Crystal record: TiMo8 (C2/m)

The starting structure is a guess, made by putting other elements into another crystal's structure, and relaxing or resizing it with learned potentials.

Our DFT code relaxed the cell in r2SCAN, with our DFT code's soft PAW datasets, plane waves to 500 eV, Gaussian smearing of 0.1 eV. That geometry also served for the hybrid HSE06 (our DFT code). A copy was also relaxed with PBEsol (our DFT code) and the machine-learned potential MACE-MPA-0.

Computing times, on virtual CPUs of a shared AMD EPYC server
Method | k-points | One run
r2SCAN (our DFT code) | 8×8×7 | 79 s on 2 CPUs
r2SCAN (VASP) | 8×8×7 | not given
PBEsol (our DFT code) | 8×8×7 | 68 s on 1 CPU
r2SCAN+SOC (our DFT code) | 8×8×7 | 2.3 min on 6 CPUs
HSE06 (our DFT code) | 8×8×7 | 69 s on 12 CPUs
MACE-MPA-0 | n/a | under 1 s on 1 CPU
One run is the wall time to compute the 9-atom cell from scratch, at fixed geometry with those k-points, plus any analysis of its bands, orbitals and charges, which differs between methods.

HSE06 tends to make a metal's bands too wide and its moments too large, so a GGA is often nearer to measurement. The density of states is a broadened average over interpolated bands, and can be 20% or more from the value at the Fermi level itself.

{"space_group": "C2/m (No. 12)", "abc_angstrom": [12.969, 4.453, 5.23], "angles": [90, 111.48, 90], "sites": [["Ti", "2a", 0, 0, 0], ["Mo", "4i", 0.1111, 0, 0.5607], ["Mo", "4i", 0.2227, 0, 0.1121], ["Mo", "4i", 0.6655, 0, 0.3292], ["Mo", "4i", 0.4439, 0, 0.224]]}

Property | Method and value
Formation energy (eV/atom) | r2SCAN gives −0.090, PBEsol gives −0.094, MACE-MPA-0 gives −0.091
Volume per atom (Å³) | r2SCAN gives 15.61, PBEsol gives 15.29, MACE-MPA-0 gives 15.71
Bulk modulus (GPa) | PBEsol gives 261, MACE-MPA-0 gives 292
Density of states at E_F (states/eV per atom) | r2SCAN gives 0.53, HSE06 gives 0.42, PBEsol gives 0.57
Shear modulus (GPa) | PBEsol gives 114, MACE-MPA-0 gives 105
Debye temperature from elasticity (K) | PBEsol gives 456, MACE-MPA-0 gives 441

It has no band gap in r2SCAN, and the states at the Fermi level are mainly Mo d. It has none in HSE06 either.

At 0 K, PBEsol finds no imaginary vibration at the zone centre.